Relaxed structures from a DFT study of the 180° domain wall on (10-10) in wurtzite Al0.741Mg0.130Hf0.130N

They can include metastable forms and reference structures, such as a clean host or a free molecule. Learned potentials proposed many of the starting structures, and made any amorphous part.

The alloy with the wall at one place (Al80Hf14Mg14N108), relaxed in r2SCAN+rVV10:
216
Lattice="10.004 0 0.006 0 9.6313 -0.0092 0.0144 1.5829 25.0413" pbc="T T T"
N 7.536 8.598 0.839
Al 4.638 2.379 0.942
N 2.713 2.458 0.888
N 7.742 2.482 0.893
N 2.741 8.589 0.891
Al 4.744 8.659 0.898
Al 9.639 2.384 0.988
Al 9.716 5.546 1.026
Al 4.646 5.556 1.008
Mg 9.636 8.667 0.99
N 2.786 5.541 1.061
N 7.755 5.568 1.065
N 5.024 0.727 1.741
Mg 7.179 0.707 1.716
Hf 2.189 0.699 1.804
N 0.261 3.95 1.836
Al 7.145 3.967 1.828
N 0.16 0.81 1.916
N 5.245 3.929 1.857
Al 2.159 4.004 1.862
Al 2.155 7.063 1.899
N 5.228 7.111 1.911
Al 7.139 7.161 1.89
N 0.292 7.016 1.966
N 2.743 3.988 3.639
N 7.767 4.111 3.599
Hf 4.765 0.71 3.727
Al 9.592 0.668 3.712
Al 4.612 3.986 3.698
Al 9.687 3.999 3.657
Al 4.612 7.029 3.687
N 7.769 7.111 3.718
Al 9.68 7.075 3.73
N 2.728 0.593 3.768
N 7.632 0.568 3.755
N 2.726 7.128 3.753
N 9.865 2.335 4.524
Al 2.172 5.487 4.641
N 5.249 5.521 4.633
Al 7.152 5.566 4.609
N 5.325 8.555 4.581
Al 7.241 8.623 4.642
N 0.172 8.712 4.637
Mg 2.024 2.362 4.67
Hf 7.459 2.381 4.663
N 5.257 2.461 4.696
N 0.253 5.513 4.652
Al 2.084 8.671 4.652
N 2.809 5.378 6.399
N 7.725 5.449 6.425
N 2.729 8.792 6.408
Al 4.586 2.411 6.519
Al 4.657 5.422 6.483
Al 9.666 5.497 6.483
Hf 4.721 8.633 6.52
N 7.64 8.698 6.518
Al 9.63 8.674 6.51
N 2.711 2.273 6.604
N 7.683 2.332 6.646
Mg 9.766 2.343 6.6
N 0.236 0.532 7.423
Al 2.098 0.678 7.373
Al 7.215 0.73 7.386
N 5.285 0.792 7.38
Al 2.171 3.916 7.426
N 5.255 3.905 7.446
Al 7.148 3.925 7.447
Mg 2.117 7.037 7.396
Al 7.241 7.002 7.384
N 0.05 7.097 7.388
N 0.298 4.08 7.474
N 5.31 6.946 7.497
Al 9.71 0.741 9.183
N 7.745 0.804 9.188
N 2.811 3.789 9.193
N 7.757 3.935 9.23
Al 9.684 3.986 9.245
N 7.754 6.959 9.202
Al 9.693 6.977 9.232
N 2.614 0.656 9.261
Hf 4.665 0.724 9.347
Al 4.645 3.925 9.274
Al 4.634 7.051 9.319
N 2.817 7.258 9.274
N 0.162 2.327 9.958
Al 2.044 2.347 10.055
Al 7.144 5.43 10.13
Al 2.051 8.667 10.099
N 5.375 2.396 10.203
Al 7.318 2.39 10.16
N 0.145 5.51 10.239
Mg 2.277 5.51 10.186
N 5.214 5.496 10.158
N 5.367 8.633 10.231
Hf 7.515 8.704 10.198
N 9.986 8.703 10.2
N 2.27 2.248 11.874
Mg 0.17 2.333 12.024
N 7.22 5.394 12.005
N 2.211 8.647 11.976
Al 5.464 2.348 12.114
N 7.431 2.284 12.059
Al 5.258 5.435 12.065
Al 0.433 5.501 12.115
Al 0.3 8.702 12.132
N 2.28 5.616 12.215
Al 5.376 8.732 12.151
N 7.293 8.825 12.238
Mg 2.844 3.864 12.932
N 4.869 3.863 12.881
Al 2.87 7.134 12.937
Al 7.895 3.893 13
N 4.839 7.139 12.982
N 9.807 7.123 13.039
N 4.837 10.341 12.957
Hf 2.74 10.353 12.97
N 9.752 4.038 13.052
Hf 7.784 7.018 13.064
N 9.821 10.212 13.109
Al 7.936 10.411 13.096
Al 0.279 3.839 14.821
Mg 5.385 3.846 14.803
N 7.462 3.928 14.837
N 2.269 7.32 14.762
N 7.236 10.479 14.805
N 2.177 3.719 14.923
Al 5.311 7.147 14.862
Al 0.364 7.22 14.864
Al 0.324 10.307 14.929
Al 5.377 10.363 14.88
N 7.199 6.964 14.971
N 2.231 10.345 14.996
Al 7.855 2.346 15.737
Hf 2.63 5.503 15.708
N 4.661 5.593 15.687
N 4.776 8.75 15.74
N 9.756 2.26 15.807
Al 7.949 5.44 15.796
N 9.95 5.548 15.768
N 9.867 8.731 15.822
Al 2.863 8.783 15.816
Mg 7.813 8.759 15.788
N 4.71 2.185 15.852
Al 2.844 2.257 15.865
Al 5.297 2.24 17.608
Al 0.377 2.308 17.599
N 7.208 2.391 17.554
N 7.303 5.386 17.565
Al 0.355 5.468 17.635
Hf 5.275 5.479 17.618
Al 0.424 8.716 17.587
Al 5.285 8.766 17.612
N 2.269 2.269 17.685
N 2.331 8.732 17.655
N 7.132 8.761 17.671
N 2.328 5.471 17.768
N 9.756 3.883 18.42
N 9.915 7.104 18.431
Al 7.886 3.888 18.524
Mg 7.841 7.101 18.523
N 4.714 7.211 18.486
N 4.73 3.747 18.602
Al 2.821 3.808 18.64
Al 2.834 7.154 18.605
Al 2.857 10.329 18.594
N 4.788 10.33 18.61
N 9.873 10.306 18.576
Hf 7.798 10.353 18.582
Mg 0.328 3.818 20.4
N 2.366 3.837 20.424
Al 5.35 3.797 20.399
N 7.291 3.848 20.372
Hf 0.202 7.103 20.439
N 2.312 7.115 20.444
Mg 5.427 7.176 20.408
N 2.301 10.329 20.413
Al 5.287 10.319 20.479
N 7.199 10.345 20.546
Al 0.402 10.374 20.457
N 7.541 7.103 20.564
N 4.751 5.391 21.192
Al 2.848 5.432 21.253
Al 7.874 5.424 21.309
N 9.73 2.186 21.403
Al 2.866 2.288 21.351
N 4.784 2.277 21.383
Al 7.871 2.291 21.395
Al 2.875 8.748 21.352
N 4.74 8.807 21.416
Al 7.853 8.767 21.357
N 9.757 8.852 21.39
N 9.75 5.439 21.498
N 7.256 5.342 23.12
N 2.369 5.397 23.099
Hf 5.189 5.458 23.149
N 2.226 8.821 23.093
N 7.25 8.859 23.118
Al 0.348 2.247 23.176
Al 5.374 2.229 23.198
N 2.263 2.26 23.191
N 7.265 2.313 23.212
Al 0.436 5.432 23.224
Al 0.372 8.812 23.199
Al 5.345 8.808 23.17
Al 2.791 3.841 24.034
Al 2.846 10.286 24.021
N 9.756 10.336 24.018
N 4.732 3.747 24.123
Al 7.912 3.846 24.08
N 9.847 3.865 24.114
Hf 7.719 7.133 24.083
N 9.86 7.105 24.103
Mg 2.661 7.156 24.107
N 4.766 10.321 24.069
Al 7.874 10.358 24.076
N 5.101 7.215 24.191

The alloy with the wall at one place (Al80Hf14Mg14N108), relaxed in r2SCAN+rVV10:
216
Lattice="10.004 0 0 0 9.6313 0 0.0294 1.559 25.0428" pbc="T T T"
N 7.538 8.606 0.845
Al 4.64 2.385 0.94
N 2.714 2.462 0.888
N 7.744 2.486 0.896
N 2.743 8.595 0.893
Al 4.747 8.664 0.898
Al 9.641 2.388 0.987
Al 4.646 5.559 0.998
Al 9.717 5.55 1.026
Mg 9.637 8.675 0.99
N 2.785 5.546 1.057
N 7.759 5.572 1.067
N 5.024 0.733 1.744
Mg 7.181 0.714 1.72
Hf 2.197 0.705 1.809
N 5.247 3.938 1.848
N 0.261 3.955 1.844
Al 7.148 3.971 1.832
N 0.167 0.816 1.925
Al 2.159 4.008 1.859
Al 2.155 7.068 1.893
N 5.232 7.11 1.897
Al 7.143 7.165 1.891
N 0.292 7.023 1.972
N 2.744 3.993 3.633
N 7.772 4.117 3.604
Hf 4.776 0.728 3.731
Al 9.599 0.677 3.715
Al 4.616 3.999 3.686
Al 9.69 4.007 3.664
Al 4.614 7.03 3.667
N 2.728 7.133 3.744
N 7.776 7.116 3.721
Al 9.684 7.083 3.735
N 2.735 0.605 3.774
N 7.639 0.583 3.758
N 9.86 2.34 4.541
N 5.344 8.554 4.536
Al 2.172 5.491 4.629
N 5.247 5.532 4.627
Al 7.147 5.573 4.609
Al 7.257 8.633 4.637
Al 2.084 8.677 4.639
Mg 2.013 2.374 4.669
Hf 7.481 2.39 4.677
N 5.279 2.492 4.671
N 0.255 5.526 4.663
N 0.174 8.724 4.658
N 2.812 5.38 6.384
N 7.719 5.445 6.426
N 2.744 8.772 6.389
Al 4.584 2.438 6.476
Al 4.658 5.422 6.487
Al 9.643 5.495 6.493
Hf 4.732 8.597 6.466
N 7.657 8.725 6.522
Al 9.644 8.701 6.548
N 2.729 2.297 6.589
N 7.7 2.32 6.674
Mg 9.761 2.306 6.653
N 5.232 0.79 7.216
Al 2.191 0.68 7.341
Mg 2.112 7.037 7.329
Al 7.165 0.73 7.364
Al 2.158 3.923 7.387
N 5.247 3.902 7.428
Al 7.171 3.925 7.435
N 0.266 4.069 7.435
Al 7.347 7.019 7.394
N 9.942 7.098 7.433
N 0.323 0.523 7.478
N 5.328 6.938 7.463
N 7.137 0.803 9.246
Al 0.457 0.704 9.314
N 2.564 0.675 9.286
Hf 4.973 0.74 9.269
N 2.265 3.833 9.252
Al 0.378 3.923 9.292
N 7.273 3.922 9.313
Al 5.339 3.982 9.343
Al 5.358 6.978 9.35
N 7.309 7.013 9.304
Al 0.362 7.074 9.303
N 2.198 7.195 9.3
N 9.745 2.272 10
Al 7.891 2.358 10.139
Al 2.819 2.404 10.199
Al 7.904 5.427 10.208
Mg 2.797 5.521 10.242
N 4.856 5.501 10.245
Al 2.812 8.604 10.193
Hf 7.809 8.769 10.182
N 4.764 2.441 10.278
N 9.789 5.505 10.261
N 4.812 8.578 10.278
N 9.846 8.76 10.255
N 2.265 2.26 11.924
Mg 0.236 2.329 12.012
N 7.375 2.283 12.001
Al 5.317 5.431 12.046
N 7.26 5.409 11.994
N 2.285 8.645 12.009
Al 5.437 2.36 12.085
Al 0.411 5.495 12.112
Al 0.375 8.703 12.11
Al 5.302 8.722 12.127
N 7.206 8.842 12.131
N 2.234 5.619 12.204
N 4.898 3.881 12.9
Mg 2.857 3.892 12.968
Al 7.873 3.88 12.997
N 9.739 4.019 13.038
Al 2.879 7.104 12.972
N 4.853 7.119 13.008
Hf 7.759 7.064 13.041
N 9.793 7.139 13.014
N 4.826 10.347 12.975
Hf 2.752 10.361 13.025
Al 7.911 10.411 13.049
N 9.815 10.2 13.088
Al 0.27 3.829 14.816
Mg 5.388 3.841 14.818
N 7.462 3.914 14.839
N 2.259 7.306 14.777
N 7.24 10.465 14.779
N 2.172 3.714 14.937
Al 5.313 7.136 14.871
Al 0.351 7.212 14.855
Al 0.303 10.296 14.925
Al 5.379 10.356 14.877
N 7.204 6.96 14.957
N 2.214 10.335 15.026
Al 7.853 2.332 15.73
Hf 2.623 5.495 15.731
N 4.656 5.587 15.704
N 4.773 8.743 15.746
N 9.751 2.251 15.801
Al 7.949 5.435 15.785
N 9.946 5.54 15.759
N 9.859 8.72 15.817
Al 2.859 8.771 15.83
Mg 7.809 8.753 15.787
N 4.707 2.175 15.856
Al 2.84 2.251 15.88
N 7.205 2.381 17.55
Al 5.293 2.233 17.611
Al 0.373 2.301 17.599
N 7.303 5.382 17.559
Al 0.344 5.462 17.637
Hf 5.277 5.475 17.629
Al 0.419 8.71 17.588
Al 5.282 8.761 17.616
N 2.265 2.265 17.695
N 2.326 8.724 17.665
N 7.129 8.757 17.669
N 2.318 5.466 17.784
N 9.751 3.876 18.414
N 9.91 7.099 18.428
Al 7.883 3.881 18.52
Mg 7.838 7.097 18.524
N 4.711 7.208 18.493
N 4.727 3.74 18.605
Al 2.818 3.802 18.648
Al 2.831 7.149 18.615
Al 2.853 10.323 18.6
N 4.784 10.325 18.615
Hf 7.795 10.347 18.584
N 9.869 10.3 18.572
Mg 0.325 3.815 20.401
N 2.363 3.834 20.43
Al 5.349 3.793 20.402
N 7.289 3.845 20.371
Hf 0.199 7.101 20.442
Mg 5.426 7.176 20.413
N 2.298 10.326 20.417
N 2.308 7.113 20.451
Al 5.285 10.317 20.482
N 7.198 10.342 20.549
Al 0.4 10.371 20.46
N 7.539 7.102 20.566
N 4.749 5.388 21.192
Al 2.845 5.429 21.257
Al 7.873 5.421 21.309
N 9.728 2.183 21.4
Al 2.864 2.286 21.356
N 4.783 2.274 21.386
Al 7.87 2.289 21.397
Al 2.873 8.746 21.356
N 4.739 8.806 21.419
Al 7.852 8.765 21.361
N 9.755 8.85 21.388
N 9.748 5.437 21.494
N 7.258 5.341 23.121
N 2.367 5.396 23.1
Hf 5.191 5.457 23.148
N 2.225 8.822 23.097
N 7.251 8.859 23.123
Al 0.348 2.247 23.179
Al 5.374 2.229 23.2
N 2.262 2.26 23.194
N 7.265 2.313 23.214
Al 0.435 5.431 23.226
Al 0.371 8.812 23.203
Al 5.345 8.808 23.172
Al 2.791 3.841 24.035
Al 2.847 10.287 24.024
N 9.756 10.336 24.017
N 4.732 3.747 24.123
Al 7.914 3.846 24.083
N 9.848 3.865 24.113
Hf 7.722 7.132 24.084
N 9.862 7.105 24.101
Mg 2.658 7.155 24.105
N 4.767 10.322 24.07
Al 7.875 10.36 24.08
N 5.1 7.214 24.185

The alloy with the wall at one place (Al80Hf14Mg14N108), relaxed in r2SCAN+rVV10:
216
Lattice="10.004 0 0 0 9.6313 0 0.0294 1.559 25.0428" pbc="T T T"
N 7.545 8.6 0.842
Al 4.648 2.381 0.946
N 2.722 2.46 0.893
N 7.751 2.484 0.897
N 2.751 8.591 0.896
Al 4.754 8.661 0.901
Al 9.649 2.385 0.985
Al 9.725 5.548 1.025
Al 4.655 5.558 1.01
Mg 9.644 8.669 0.988
N 2.796 5.544 1.066
N 7.766 5.571 1.068
N 5.034 0.728 1.745
Mg 7.19 0.708 1.719
Hf 2.199 0.701 1.809
N 0.271 3.952 1.839
Al 7.155 3.969 1.832
N 0.17 0.811 1.918
N 5.255 3.932 1.859
Al 2.169 4.006 1.866
Al 2.165 7.066 1.903
N 5.239 7.112 1.912
Al 7.15 7.163 1.894
N 0.302 7.019 1.971
N 2.754 3.993 3.642
N 7.78 4.115 3.603
Hf 4.777 0.715 3.731
Al 9.604 0.671 3.708
Al 4.623 3.992 3.698
Al 9.699 4.002 3.654
Al 4.623 7.033 3.687
N 7.781 7.115 3.721
Al 9.692 7.079 3.731
N 2.74 0.599 3.772
N 7.643 0.571 3.757
N 2.737 7.133 3.756
N 9.879 2.338 4.519
Al 2.183 5.492 4.642
N 5.263 5.527 4.632
Al 7.167 5.57 4.615
N 5.337 8.557 4.581
Al 7.255 8.627 4.646
N 0.185 8.719 4.643
Mg 2.038 2.368 4.677
Hf 7.47 2.385 4.664
N 5.269 2.469 4.694
N 0.265 5.516 4.658
Al 2.096 8.677 4.657
N 2.822 5.385 6.397
N 7.741 5.454 6.431
N 2.741 8.802 6.413
Al 4.602 2.422 6.515
Al 4.671 5.43 6.477
Al 9.68 5.498 6.486
Hf 4.733 8.632 6.518
N 7.656 8.701 6.519
Al 9.644 8.684 6.512
N 2.728 2.28 6.613
N 7.695 2.338 6.645
Mg 9.775 2.343 6.59
N 0.24 0.544 7.441
Al 2.102 0.688 7.382
Al 7.245 0.735 7.388
N 5.309 0.795 7.359
Al 2.183 3.927 7.431
N 5.273 3.919 7.441
Mg 2.124 7.042 7.397
Al 7.269 7.006 7.395
N 0.06 7.103 7.389
Al 7.169 3.93 7.455
N 0.309 4.07 7.477
N 5.33 6.948 7.504
Al 9.754 0.741 9.218
N 7.757 0.807 9.199
N 2.825 3.831 9.194
N 7.767 3.924 9.24
Al 9.71 3.96 9.242
N 7.779 6.981 9.219
Al 9.719 7.018 9.232
N 2.63 0.668 9.263
Hf 4.659 0.736 9.306
Al 4.661 3.966 9.258
Al 4.635 7.024 9.31
N 2.822 7.245 9.268
N 0.254 2.325 10.032
Al 2.119 2.376 10.096
Al 2.101 8.664 10.137
N 5.331 2.412 10.178
Al 7.245 2.395 10.183
Al 7.17 5.431 10.164
N 0.174 5.513 10.207
Mg 2.238 5.523 10.223
N 5.263 5.509 10.214
N 0.116 8.713 10.205
Hf 7.386 8.717 10.186
N 5.317 8.641 10.258
N 2.847 2.312 11.832
N 7.779 5.391 11.947
N 2.756 8.622 11.95
N 7.629 2.276 11.993
Mg 9.693 2.311 12.037
Al 4.728 2.405 11.999
Al 9.713 5.428 12.008
Al 4.675 5.511 12.08
Al 4.668 8.643 12.078
Al 9.753 8.789 12.101
N 2.849 5.652 12.18
N 7.838 8.902 12.163
N 5.309 3.929 12.829
Mg 2.21 3.928 12.909
Al 7.223 3.852 12.925
Al 2.105 7.112 12.899
N 5.066 10.318 12.935
Al 7.091 0.821 12.967
N 0.158 3.991 13.014
N 0.061 7.123 12.953
N 5.342 7.149 12.969
Hf 7.437 7.062 13.03
N 0.365 10.243 13.04
Hf 2.409 10.355 12.995
Al 0.263 3.835 14.828
Mg 5.322 3.845 14.838
N 7.458 3.92 14.808
N 2.193 7.314 14.782
N 7.18 10.472 14.8
Al 0.276 7.203 14.885
Al 5.362 7.157 14.896
Al 0.363 10.313 14.946
Al 5.309 10.351 14.921
N 2.206 3.72 14.979
N 7.283 6.977 15.016
N 2.301 10.341 15.068
Al 7.849 2.333 15.695
Hf 2.647 5.518 15.709
N 4.679 5.614 15.687
N 9.755 2.248 15.795
Al 7.954 5.415 15.786
N 9.927 5.529 15.771
N 4.765 8.725 15.762
Al 2.86 8.751 15.832
Mg 7.816 8.797 15.782
N 9.853 8.753 15.809
N 4.712 2.194 15.883
Al 2.861 2.262 15.912
N 7.222 2.381 17.543
Al 5.314 2.238 17.627
Al 0.375 2.303 17.604
N 7.301 5.371 17.564
Al 0.357 5.459 17.634
Hf 5.28 5.474 17.628
Al 0.422 8.714 17.587
Al 5.289 8.758 17.631
N 2.264 2.265 17.712
N 2.328 8.717 17.668
N 7.134 8.763 17.671
N 2.335 5.468 17.77
N 9.759 3.878 18.418
N 9.916 7.099 18.418
Al 7.89 3.878 18.523
Mg 7.843 7.095 18.511
N 4.718 7.203 18.5
N 4.734 3.743 18.611
Al 2.836 7.145 18.617
Al 2.856 10.321 18.604
N 4.789 10.325 18.619
N 9.876 10.3 18.574
Hf 7.803 10.35 18.586
Al 2.823 3.806 18.651
Mg 0.333 3.814 20.404
N 2.37 3.836 20.434
Al 5.355 3.794 20.408
N 7.296 3.842 20.374
Hf 0.2 7.1 20.437
Mg 5.436 7.172 20.418
N 2.305 10.323 20.422
N 2.311 7.11 20.452
Al 5.291 10.315 20.487
Al 0.408 10.369 20.462
N 7.551 7.1 20.56
N 7.203 10.342 20.551
N 4.756 5.389 21.199
Al 2.852 5.43 21.262
Al 7.88 5.42 21.31
N 9.735 2.182 21.401
Al 2.87 2.285 21.358
N 4.789 2.274 21.39
Al 7.877 2.288 21.399
Al 2.879 8.742 21.359
N 4.746 8.802 21.422
Al 7.859 8.764 21.359
N 9.762 8.847 21.387
N 9.755 5.437 21.495
N 7.264 5.341 23.122
N 2.375 5.396 23.106
N 2.232 8.819 23.1
N 7.257 8.856 23.121
Al 0.355 2.245 23.181
Al 5.381 2.228 23.204
N 2.269 2.258 23.197
N 7.272 2.311 23.216
Al 0.442 5.431 23.227
Hf 5.197 5.457 23.155
Al 0.378 8.809 23.203
Al 5.352 8.805 23.175
Al 2.798 3.84 24.04
Al 2.854 10.285 24.027
N 9.763 10.334 24.015
N 4.739 3.746 24.127
Al 7.92 3.845 24.084
N 9.854 3.864 24.111
Hf 7.728 7.132 24.087
N 9.868 7.104 24.1
Mg 2.664 7.154 24.114
N 4.774 10.319 24.073
Al 7.882 10.357 24.079
N 5.111 7.214 24.195

The alloy with the wall at one place (Al80Hf14Mg14N108), relaxed in r2SCAN+rVV10:
216
Lattice="10.004 0 0 0 9.6313 0 0.0294 1.559 25.0428" pbc="T T T"
N 7.542 8.6 0.848
Al 4.645 2.382 0.944
N 2.72 2.461 0.892
N 7.748 2.485 0.901
N 2.747 8.591 0.898
Al 4.75 8.66 0.903
Al 9.646 2.386 0.988
Al 9.722 5.548 1.027
Al 4.652 5.557 1.01
Mg 9.641 8.669 0.99
N 2.792 5.544 1.066
N 7.762 5.57 1.073
N 5.031 0.73 1.744
Mg 7.187 0.709 1.722
Hf 2.197 0.702 1.809
N 0.268 3.953 1.841
Al 7.152 3.97 1.836
N 0.168 0.812 1.92
N 5.252 3.932 1.861
Al 2.166 4.007 1.866
Al 2.162 7.066 1.903
N 5.236 7.112 1.913
Al 7.147 7.163 1.897
N 0.299 7.019 1.973
N 2.752 3.995 3.642
N 7.778 4.117 3.606
Hf 4.776 0.718 3.73
Al 9.602 0.674 3.71
Al 4.621 3.994 3.699
Al 9.698 4.004 3.656
Al 4.62 7.034 3.687
N 7.78 7.116 3.724
Al 9.69 7.081 3.733
N 2.739 0.601 3.772
N 7.642 0.574 3.759
N 2.736 7.135 3.756
N 9.878 2.34 4.521
Al 2.181 5.494 4.643
N 5.262 5.529 4.633
Al 7.165 5.572 4.617
N 5.336 8.559 4.579
Al 7.254 8.629 4.646
N 0.183 8.721 4.644
Mg 2.037 2.37 4.676
Hf 7.469 2.388 4.667
N 5.268 2.471 4.694
N 0.263 5.518 4.66
Al 2.094 8.679 4.656
N 2.821 5.389 6.397
N 7.74 5.457 6.434
N 2.74 8.806 6.412
Al 4.602 2.426 6.513
Al 4.67 5.434 6.477
Al 9.679 5.502 6.488
Hf 4.732 8.636 6.515
N 7.656 8.705 6.52
Al 9.644 8.688 6.514
N 2.727 2.285 6.611
N 7.696 2.343 6.649
Mg 9.775 2.347 6.593
N 0.24 0.548 7.444
Al 2.101 0.692 7.38
Al 7.249 0.738 7.391
N 5.312 0.799 7.355
Al 2.182 3.93 7.43
N 5.274 3.923 7.44
Mg 2.126 7.047 7.396
Al 7.267 7.011 7.394
N 0.062 7.107 7.391
Al 7.17 3.934 7.459
N 0.308 4.075 7.482
N 5.329 6.953 7.503
Al 9.757 0.746 9.223
N 7.762 0.812 9.203
N 2.826 3.838 9.19
N 7.766 3.928 9.248
Al 9.709 3.966 9.248
N 7.778 6.987 9.216
Al 9.718 7.021 9.233
N 2.631 0.674 9.256
Hf 4.66 0.738 9.299
Al 4.662 3.97 9.254
Al 4.636 7.031 9.309
N 2.824 7.253 9.267
N 0.262 2.331 10.034
Al 2.129 2.382 10.096
Al 2.102 8.672 10.135
N 5.328 2.412 10.174
Al 7.239 2.396 10.186
Al 7.179 5.44 10.171
N 0.163 5.518 10.219
Mg 2.226 5.528 10.214
N 5.269 5.513 10.208
N 0.114 8.712 10.21
Hf 7.398 8.719 10.191
N 5.326 8.648 10.258
N 2.857 2.308 11.833
N 2.758 8.659 11.942
N 7.619 2.277 11.996
Mg 9.678 2.332 12.022
Al 4.751 2.394 12.004
N 7.781 5.431 11.966
Al 4.651 5.496 12.05
Al 9.728 5.464 12.036
Al 4.666 8.691 12.067
Al 9.769 8.746 12.115
N 2.832 5.636 12.154
N 7.846 8.856 12.173
N 5.337 3.939 12.819
Mg 2.162 3.929 12.932
Al 7.215 3.858 12.929
Al 2.146 7.114 12.918
Al 7.136 0.812 13.016
N 0.132 4 13.049
N 0.186 7.125 12.991
Hf 7.307 7.072 13.043
N 5.264 7.158 12.973
N 0.318 10.249 13.043
N 5.154 10.328 12.967
Hf 2.323 10.373 12.983
Mg 4.757 3.798 14.738
N 2.747 7.309 14.717
N 7.805 10.461 14.746
N 7.71 3.909 14.817
Al 9.674 3.895 14.82
Al 4.653 7.248 14.79
Al 9.669 10.351 14.84
N 2.738 3.729 14.888
Al 9.755 7.096 14.899
Al 4.71 10.32 14.915
N 7.872 6.954 14.957
N 2.808 10.348 14.994
N 5.098 5.636 15.639
N 0.237 2.285 15.747
Al 7.181 2.31 15.695
Al 7.138 5.439 15.732
N 0.331 5.49 15.746
Hf 2.422 5.483 15.694
N 0.251 8.742 15.735
N 5.155 8.733 15.73
Mg 7.261 8.758 15.726
N 5.308 2.176 15.792
Al 2.173 2.271 15.808
Al 2.211 8.771 15.771
Al 5.329 2.222 17.64
Al 0.34 2.308 17.648
N 7.276 2.377 17.609
N 7.168 5.358 17.604
Al 0.383 5.451 17.637
Al 0.376 8.712 17.628
Al 5.302 8.757 17.612
N 2.254 2.254 17.706
Hf 5.133 5.484 17.672
N 2.285 8.726 17.677
N 7.178 8.743 17.712
N 2.435 5.455 17.788
N 9.746 3.904 18.422
N 9.895 7.074 18.401
Al 7.872 3.901 18.525
Mg 7.823 7.051 18.499
N 4.69 7.253 18.517
N 4.724 3.687 18.626
Al 2.824 7.177 18.622
Al 2.86 10.315 18.578
N 4.788 10.316 18.602
Hf 7.806 10.338 18.618
N 9.869 10.301 18.587
Al 2.833 3.764 18.657
Mg 0.322 3.814 20.413
N 2.356 3.825 20.434
Al 5.357 3.779 20.409
N 7.296 3.84 20.387
Hf 0.173 7.091 20.435
Mg 5.438 7.178 20.415
N 2.308 10.32 20.412
N 2.286 7.109 20.452
Al 5.279 10.309 20.486
Al 0.413 10.365 20.475
N 7.556 7.093 20.564
N 7.189 10.337 20.576
Al 2.841 5.426 21.25
N 4.748 5.386 21.181
Al 7.871 5.414 21.32
N 9.73 2.176 21.404
Al 2.866 2.28 21.359
N 4.782 2.267 21.396
Al 7.87 2.284 21.407
Al 2.87 8.737 21.357
N 4.737 8.796 21.426
Al 7.851 8.759 21.368
N 9.757 8.842 21.39
N 9.748 5.435 21.503
N 7.252 5.337 23.127
N 2.375 5.394 23.101
Hf 5.184 5.456 23.144
N 2.226 8.818 23.1
N 7.251 8.85 23.13
Al 0.35 2.242 23.185
Al 5.377 2.224 23.207
N 2.264 2.255 23.2
N 7.268 2.309 23.225
Al 0.441 5.43 23.231
Al 0.373 8.804 23.206
Al 5.346 8.802 23.177
Al 2.795 3.838 24.038
Al 2.85 10.282 24.028
N 9.757 10.33 24.018
N 4.736 3.746 24.125
Al 7.913 3.844 24.088
N 9.85 3.863 24.114
Hf 7.72 7.125 24.092
N 9.863 7.101 24.104
Mg 2.664 7.153 24.112
N 4.769 10.316 24.076
Al 7.877 10.353 24.084
N 5.102 7.208 24.194
